Relaxed structures: Fm-3m Rh(111) on R-3c RhF3(01-12)

4 cells of Rh(111) on 1 of RhF3(01-12), with [1-21] along [2-1-10]; the film is strained by +4.1% and −1.1% in the plane and −0.7% along its normal. The learned potential PET-MAD placed the film on the substrate, for up to three pairs of terminations. DFT then relaxed up to 6 Å on each side of the interface, with the rest of the substrate held and the rest of the film rigid, and the same atoms of each slab alone.

The interface (F42Rh38), relaxed in r2SCAN+rVV10:
80
Lattice="4.8371 0 0 0 5.3081 0 0 0 50.4" pbc="T T F"
F 3.963 2.93 6.691
F 0.718 1.021 7.72
F 1.485 3.679 7.73
Rh 2.314 0.04 8.385
Rh 4.74 2.705 8.382
F 3.14 1.742 9.004
F 3.956 4.407 8.992
F 0.8 2.485 10.189
F 1.562 5.141 10.189
F 4.045 0.551 11.354
F 3.219 3.203 11.357
Rh 0.004 2.254 11.971
Rh 2.422 4.909 11.964
F 1.627 1.304 12.584
F 0.791 3.958 12.584
F 4.001 2.025 13.75
F 3.254 4.679 13.75
F 0.791 0.093 14.916
F 1.627 2.747 14.916
Rh 0 1.8 15.531
Rh 2.419 4.454 15.531
F 3.21 0.854 16.146
F 4.046 3.508 16.146
F 0.836 1.575 17.312
F 1.583 4.229 17.312
F 3.21 2.296 18.478
F 4.046 4.951 18.478
Rh 0 1.35 19.093
Rh 2.419 4.004 19.093
F 1.627 0.404 19.709
F 0.791 3.058 19.709
F 4.001 1.125 20.875
F 3.254 3.779 20.875
F 1.627 1.846 22.04
F 0.791 4.5 22.04
Rh 0 0.9 22.656
Rh 2.419 3.554 22.656
F 4.046 2.608 23.271
F 3.21 5.262 23.271
F 0.836 0.675 24.437
F 1.583 3.329 24.437
F 3.21 1.396 25.603
F 4.046 4.05 25.603
Rh 4.835 0.448 26.205
Rh 2.421 3.099 26.237
F 0.797 2.143 26.843
F 1.605 4.797 26.854
F 3.995 0.222 27.966
F 3.208 2.883 28.02
F 1.727 0.916 29.237
F 0.856 3.511 29.25
Rh 0.073 5.264 29.685
Rh 2.472 2.602 30.013
F 4.182 1.649 30.471
F 3.314 4.353 30.5
F 0.893 4.995 31.417
Rh 2.398 2.441 32.808
Rh 0.004 1.167 33.006
Rh 0.02 3.744 33.022
Rh 2.562 5.099 32.986
Rh 4.019 2.452 35.045
Rh 1.632 1.113 35.064
Rh 1.637 3.765 35.083
Rh 4.042 5.106 35.104
Rh 3.206 1.111 37.242
Rh 0.788 2.439 37.228
Rh 3.209 3.772 37.239
Rh 0.798 5.094 37.241
Rh 4.794 1.115 39.42
Rh 2.375 2.442 39.42
Rh 4.794 3.77 39.42
Rh 2.375 5.096 39.42
Rh 1.54 1.112 41.569
Rh 3.959 2.439 41.569
Rh 1.54 3.766 41.569
Rh 3.959 5.093 41.569
Rh 3.127 1.112 43.683
Rh 0.709 2.439 43.683
Rh 3.127 3.766 43.683
Rh 0.709 5.093 43.683

The strained slab of Fm-3m Rh(111) alone (Rh24), relaxed in r2SCAN+rVV10:
24
Lattice="4.8371 0 0 0 5.3081 0 0 0 24" pbc="T T F"
Rh 0.069 1.104 6.645
Rh 2.485 2.433 6.644
Rh 0.069 3.76 6.645
Rh 2.488 5.087 6.645
Rh 1.643 1.105 8.758
Rh 4.06 2.432 8.759
Rh 1.643 3.759 8.758
Rh 4.065 5.086 8.759
Rh 3.229 1.106 10.906
Rh 0.808 2.434 10.906
Rh 3.228 3.761 10.906
Rh 0.811 5.088 10.907
Rh 4.823 1.107 13.094
Rh 2.405 2.434 13.094
Rh 4.823 3.761 13.094
Rh 2.405 5.088 13.094
Rh 1.57 1.104 15.242
Rh 3.988 2.431 15.242
Rh 1.57 3.758 15.242
Rh 3.988 5.085 15.242
Rh 3.157 1.103 17.356
Rh 0.738 2.43 17.356
Rh 3.157 3.757 17.356
Rh 0.738 5.084 17.356
